Relaxed structures from a DFT study of the etch step HF(g) → F (on 1 Hf) + H (on 1 O) (HF splitting its H-F bond, starting over Hf and O) on bare monoclinic HfO2(-111)

They can include metastable forms and reference structures, such as a clean host or a free molecule. Learned potentials proposed many of the starting structures, and made any amorphous part.

A slab (FHHf36O72), relaxed in r2SCAN+rVV10 with the first 36 atoms held:
110
Lattice="11.8704 0 0 -4.9449 11.0328 0 0 0 25" pbc="T T F"
O 7.925 3.174 6
O 2.319 6.852 6
O -3.286 10.529 6
O 10.59 0.415 6.448
O 4.985 4.093 6.448
O -0.62 7.771 6.448
O 4.385 0.5 6.553
O -1.22 4.177 6.553
O 5.045 7.855 6.553
O 8.164 0.628 6.949
Hf 9.442 2.306 6.904
O 2.559 4.306 6.949
Hf 3.837 5.984 6.904
O -3.046 7.983 6.949
Hf -1.768 9.662 6.904
O 1.771 1.988 7.136
O 8.036 5.665 7.136
O 2.431 9.343 7.136
Hf 3.791 2.556 7.16
Hf -1.815 6.234 7.16
Hf 4.451 9.911 7.16
Hf 6.25 0.095 7.445
Hf 0.579 0.316 7.425
Hf 0.645 3.773 7.445
Hf 6.844 3.994 7.425
Hf 6.91 7.45 7.445
Hf 1.239 7.671 7.425
O 5.826 2.099 7.943
O 0.221 5.776 7.943
O 6.486 9.454 7.943
O -0.571 2.208 8.154
O 5.695 5.886 8.154
O 0.089 9.564 8.154
O 8.513 3.061 8.492
O 2.908 6.738 8.492
O -2.697 10.416 8.492
O 3.733 2.907 9.136
O -1.863 6.592 9.119
O 4.398 10.254 9.13
O 6.64 0.178 9.498
O 1.039 3.852 9.497
O 7.296 7.543 9.495
O 0.23 0.27 9.729
O 6.493 3.946 9.736
O 0.886 7.627 9.733
Hf 5.479 2.035 10.027
Hf -0.099 5.696 10.038
Hf 6.142 9.375 10.032
O 4.211 0.431 10.178
O -1.39 4.106 10.161
O 4.869 7.786 10.191
Hf -0.281 2.25 10.271
Hf 5.981 5.929 10.282
Hf 0.369 9.602 10.279
Hf 8.545 3.549 10.496
Hf 2.923 7.177 10.494
Hf -2.676 10.907 10.488
O 9.65 1.674 10.581
O 4.052 5.347 10.583
O -1.555 9.032 10.61
Hf 8.381 0.098 10.73
Hf -2.839 7.433 10.724
Hf 2.753 3.781 10.781
O 8.028 5.523 11.04
O 2.435 9.182 11.049
O 1.764 1.846 11.058
O 7.225 1.921 11.274
O 1.624 5.602 11.272
O -3.986 9.291 11.276
O 4.512 2.873 11.646
O -1.149 6.501 11.608
O 5.18 10.241 11.639
O -0.249 2.775 12.27
O 6.043 6.458 12.284
O 0.462 10.176 12.288
O 8.852 3.569 12.605
O 3.246 7.265 12.619
O -2.343 10.933 12.603
O -3.153 7.388 12.833
O 3.095 11.025 12.822
O 2.427 3.717 12.877
Hf 2.179 9.067 13.203
Hf 1.409 1.839 13.347
Hf 7.63 1.997 13.324
Hf 7.693 5.466 13.338
O 0.788 7.582 13.292
Hf -3.598 9.372 13.326
Hf 2.043 5.747 13.499
O 0.241 0.144 13.578
Hf 4.504 3.227 13.605
O 6.525 3.773 13.607
Hf -1.132 6.919 13.554
Hf 5.149 10.598 13.605
O 0.086 5.213 13.833
Hf -0.595 10.872 13.796
O 5.74 1.427 13.902
Hf -1.186 3.523 13.857
Hf 5.098 7.129 13.905
O 6.391 8.859 13.887
O 4.084 5.205 14.07
O 9.491 1.602 14.209
O -1.704 9.02 14.236
O 3.282 1.666 14.303
O -2.336 5.367 14.31
O 3.953 9.058 14.286
O 0.327 2.638 14.769
O 6.644 6.287 14.779
O 1.014 9.89 14.846
F 2.296 6.699 15.225
H 0.884 9.232 15.537

A slab (FHHf36O72), relaxed in r2SCAN+rVV10 with the first 36 atoms held:
110
Lattice="11.8704 0 0 -4.9449 11.0328 0 0 0 25" pbc="T T F"
O 7.925 3.174 6
O 2.319 6.852 6
O -3.286 10.529 6
O 10.59 0.415 6.448
O 4.985 4.093 6.448
O -0.62 7.771 6.448
O 4.385 0.5 6.553
O -1.22 4.177 6.553
O 5.045 7.855 6.553
O 8.164 0.628 6.949
Hf 9.442 2.306 6.904
O 2.559 4.306 6.949
Hf 3.837 5.984 6.904
O -3.046 7.983 6.949
Hf -1.768 9.662 6.904
O 1.771 1.988 7.136
O 8.036 5.665 7.136
O 2.431 9.343 7.136
Hf 3.791 2.556 7.16
Hf -1.815 6.234 7.16
Hf 4.451 9.911 7.16
Hf 6.25 0.095 7.445
Hf 0.579 0.316 7.425
Hf 0.645 3.773 7.445
Hf 6.844 3.994 7.425
Hf 6.91 7.45 7.445
Hf 1.239 7.671 7.425
O 5.826 2.099 7.943
O 0.221 5.776 7.943
O 6.486 9.454 7.943
O -0.571 2.208 8.154
O 5.695 5.886 8.154
O 0.089 9.564 8.154
O 8.513 3.061 8.492
O 2.908 6.738 8.492
O -2.697 10.416 8.492
O 3.743 2.9 9.129
O -1.866 6.581 9.128
O 4.398 10.255 9.13
O 6.639 0.188 9.497
O 1.033 3.859 9.496
O 7.299 7.537 9.494
O 0.225 0.263 9.736
O 6.494 3.94 9.737
O 0.884 7.625 9.736
Hf 5.489 2.023 10.033
Hf -0.118 5.704 10.029
Hf 6.146 9.379 10.031
O 4.209 0.432 10.171
O -1.394 4.11 10.181
O 4.871 7.788 10.178
Hf -0.287 2.243 10.27
Hf 5.98 5.92 10.272
Hf 0.37 9.61 10.288
Hf 8.54 3.539 10.504
Hf 2.933 7.221 10.494
Hf -2.668 10.894 10.503
O 9.643 1.673 10.579
O 4.046 5.347 10.586
O -1.561 9.026 10.595
Hf 8.373 0.085 10.74
Hf 2.77 3.757 10.734
Hf -2.838 7.434 10.739
O 1.766 1.839 11.037
O 8.033 5.519 11.041
O 2.418 9.2 11.037
O 7.215 1.915 11.293
O 1.619 5.604 11.264
O -3.992 9.269 11.277
O -1.099 6.544 11.641
O 5.172 10.233 11.645
O 4.518 2.86 11.651
O -0.254 2.745 12.269
O 6.027 6.448 12.266
O 0.409 10.165 12.293
O 8.843 3.57 12.622
O 3.237 7.247 12.61
O -2.384 10.911 12.619
O 8.042 0.018 12.832
O 2.424 3.703 12.812
O -3.161 7.37 12.837
Hf 1.419 1.789 13.318
Hf 7.624 2.009 13.345
Hf 7.688 5.471 13.33
Hf 2.006 5.691 13.315
Hf 2.093 9.142 13.309
Hf -3.598 9.367 13.326
O 6.477 3.812 13.515
O 0.218 0.122 13.608
Hf 4.465 3.263 13.609
Hf -1.132 6.899 13.607
O 0.873 7.477 13.55
Hf 5.132 10.585 13.614
Hf -1.175 3.479 13.871
O 0.103 5.166 13.853
Hf 5.091 7.164 13.862
O 6.37 8.84 13.854
Hf -0.542 10.782 13.953
O 5.77 1.538 14.126
O 9.481 1.613 14.228
O 3.286 1.701 14.218
O 3.876 5.277 14.212
O -1.719 8.972 14.237
O -2.329 5.363 14.32
O 3.943 9.041 14.307
O 1.032 9.891 14.745
O 0.346 2.603 14.756
O 6.595 6.264 14.76
H 5.348 1.145 15.635
F 4.719 0.661 16.199

A slab (FHHf36O72), relaxed in r2SCAN+rVV10 with the first 36 atoms held:
110
Lattice="11.8704 0 0 -4.9449 11.0328 0 0 0 25" pbc="T T F"
O 7.925 3.174 6
O 2.319 6.852 6
O -3.286 10.529 6
O 10.59 0.415 6.448
O 4.985 4.093 6.448
O -0.62 7.771 6.448
O 4.385 0.5 6.553
O -1.22 4.177 6.553
O 5.045 7.855 6.553
O 8.164 0.628 6.949
Hf 9.442 2.306 6.904
O 2.559 4.306 6.949
Hf 3.837 5.984 6.904
O -3.046 7.983 6.949
Hf -1.768 9.662 6.904
O 1.771 1.988 7.136
O 8.036 5.665 7.136
O 2.431 9.343 7.136
Hf 3.791 2.556 7.16
Hf -1.815 6.234 7.16
Hf 4.451 9.911 7.16
Hf 6.25 0.095 7.445
Hf 0.579 0.316 7.425
Hf 0.645 3.773 7.445
Hf 6.844 3.994 7.425
Hf 6.91 7.45 7.445
Hf 1.239 7.671 7.425
O 5.826 2.099 7.943
O 0.221 5.776 7.943
O 6.486 9.454 7.943
O -0.571 2.208 8.154
O 5.695 5.886 8.154
O 0.089 9.564 8.154
O 8.513 3.061 8.492
O 2.908 6.738 8.492
O -2.697 10.416 8.492
O 3.73 2.869 9.13
O -1.871 6.566 9.128
O 4.398 10.243 9.13
O 6.632 0.179 9.507
O 1.03 3.857 9.496
O 7.296 7.537 9.498
O 0.226 0.26 9.733
O 6.488 3.936 9.727
O 0.887 7.628 9.738
Hf 5.488 2.024 10.032
Hf -0.12 5.706 10.029
Hf 6.148 9.379 10.032
O -1.389 4.109 10.203
O 4.881 7.782 10.202
O 4.223 0.425 10.256
Hf -0.283 2.239 10.271
Hf 5.981 5.912 10.272
Hf 0.363 9.606 10.338
Hf 8.539 3.537 10.499
Hf 2.936 7.202 10.471
Hf -2.672 10.886 10.509
O 9.646 1.67 10.566
O 4.032 5.348 10.553
O -1.579 9.027 10.571
Hf 8.38 0.09 10.732
Hf 2.764 3.756 10.735
Hf -2.841 7.429 10.739
O 1.761 1.829 11.046
O 8.025 5.506 11.03
O 2.445 9.186 11.035
O 7.221 1.918 11.277
O 1.615 5.609 11.267
O -3.985 9.281 11.284
O 4.526 2.914 11.628
O -1.083 6.578 11.634
O 5.179 10.239 11.64
O -0.276 2.71 12.277
O 5.986 6.357 12.286
O 0.405 9.96 12.375
O 8.811 3.556 12.621
O 3.207 7.254 12.599
O -2.377 10.923 12.673
O 2.412 3.7 12.801
O -3.216 7.324 12.806
O 3.086 11.016 12.813
Hf 2.132 9.057 13.219
Hf 1.383 1.788 13.34
Hf 7.59 1.981 13.333
Hf 7.677 5.442 13.345
Hf 1.992 5.676 13.327
Hf -3.596 9.331 13.336
O 0.213 0.099 13.624
Hf 4.461 3.245 13.594
Hf -1.146 6.895 13.605
Hf 5.127 10.57 13.612
O 6.488 3.771 13.659
O 0.906 7.461 13.721
O 5.671 1.449 13.82
O 0.088 5.132 13.801
O 6.358 8.814 13.831
Hf -1.205 3.47 13.867
Hf 5.089 7.134 13.879
Hf -0.646 10.897 14.025
O -1.728 8.855 14.146
O 9.456 1.581 14.22
O 3.859 5.289 14.216
O 3.24 1.771 14.259
O -2.339 5.355 14.322
O 3.933 9.016 14.309
O 0.304 2.597 14.771
O 6.6 6.27 14.776
O 1.183 9.998 14.811
H 1.143 9.758 15.739
F -1.043 10.793 15.915

A slab (FHHf36O72), relaxed in r2SCAN+rVV10 with the first 36 atoms held:
110
Lattice="11.8704 0 0 -4.9449 11.0328 0 0 0 25" pbc="T T F"
O 7.925 3.174 6
O 2.319 6.852 6
O -3.286 10.529 6
O 10.59 0.415 6.448
O 4.985 4.093 6.448
O -0.62 7.771 6.448
O 4.385 0.5 6.553
O -1.22 4.177 6.553
O 5.045 7.855 6.553
O 8.164 0.628 6.949
Hf 9.442 2.306 6.904
O 2.559 4.306 6.949
Hf 3.837 5.984 6.904
O -3.046 7.983 6.949
Hf -1.768 9.662 6.904
O 1.771 1.988 7.136
O 8.036 5.665 7.136
O 2.431 9.343 7.136
Hf 3.791 2.556 7.16
Hf -1.815 6.234 7.16
Hf 4.451 9.911 7.16
Hf 6.25 0.095 7.445
Hf 0.579 0.316 7.425
Hf 0.645 3.773 7.445
Hf 6.844 3.994 7.425
Hf 6.91 7.45 7.445
Hf 1.239 7.671 7.425
O 5.826 2.099 7.943
O 0.221 5.776 7.943
O 6.486 9.454 7.943
O -0.571 2.208 8.154
O 5.695 5.886 8.154
O 0.089 9.564 8.154
O 8.513 3.061 8.492
O 2.908 6.738 8.492
O -2.697 10.416 8.492
O 3.729 2.908 9.136
O -1.869 6.563 9.133
O 4.404 10.256 9.128
O 6.633 0.184 9.497
O 1.042 3.857 9.505
O 7.299 7.53 9.497
O 0.233 0.269 9.74
O 6.499 3.953 9.729
O 0.878 7.611 9.736
Hf -0.106 5.689 10.035
Hf 6.148 9.38 10.031
Hf 5.457 2.046 10.066
O 4.207 0.426 10.186
O -1.391 4.108 10.186
O 4.871 7.793 10.188
Hf -0.269 2.252 10.277
Hf 5.966 5.921 10.274
Hf 0.376 9.604 10.264
Hf 8.547 3.519 10.474
Hf 2.921 7.221 10.482
Hf -2.671 10.896 10.504
O 9.656 1.671 10.579
O 4.038 5.37 10.589
O -1.57 9.022 10.57
Hf 8.368 0.08 10.729
Hf -2.827 7.443 10.731
Hf 2.816 3.737 10.81
O 2.415 9.205 11.013
O 1.765 1.842 11.076
O 8.027 5.505 11.054
O 7.237 1.925 11.263
O 1.62 5.587 11.298
O -3.997 9.262 11.278
O 5.172 10.226 11.649
O 4.513 2.882 11.661
O -1.101 6.547 11.651
O -0.247 2.756 12.283
O 6.026 6.43 12.297
O 0.389 10.081 12.269
O 8.841 3.591 12.603
O 3.209 7.299 12.583
O -2.395 10.895 12.606
O 8.025 0.008 12.817
O -3.195 7.344 12.831
O 2.463 3.696 12.937
Hf 7.743 5.393 13.212
Hf 7.588 2.009 13.309
Hf 1.981 5.709 13.345
Hf 2.039 9.171 13.328
Hf -3.616 9.347 13.331
Hf 1.424 1.776 13.352
O 6.505 3.817 13.539
O 0.207 0.105 13.61
Hf -1.154 6.907 13.619
O 0.858 7.487 13.594
Hf 5.122 10.592 13.611
O 5.699 1.458 13.796
Hf 4.957 7.202 13.791
Hf 4.47 3.214 13.871
Hf -1.173 3.466 13.882
O 0.078 5.17 13.895
O 6.36 8.797 13.891
Hf -0.55 10.834 13.867
O 9.471 1.602 14.195
O -1.75 8.939 14.22
O 3.241 1.587 14.333
O -2.372 5.359 14.317
O 3.821 5.486 14.255
O 3.915 9.05 14.298
O 0.321 2.578 14.778
O 0.975 9.957 14.766
O 6.527 6.194 14.854
H 6.22 5.465 15.413
F 4.924 3.474 15.737
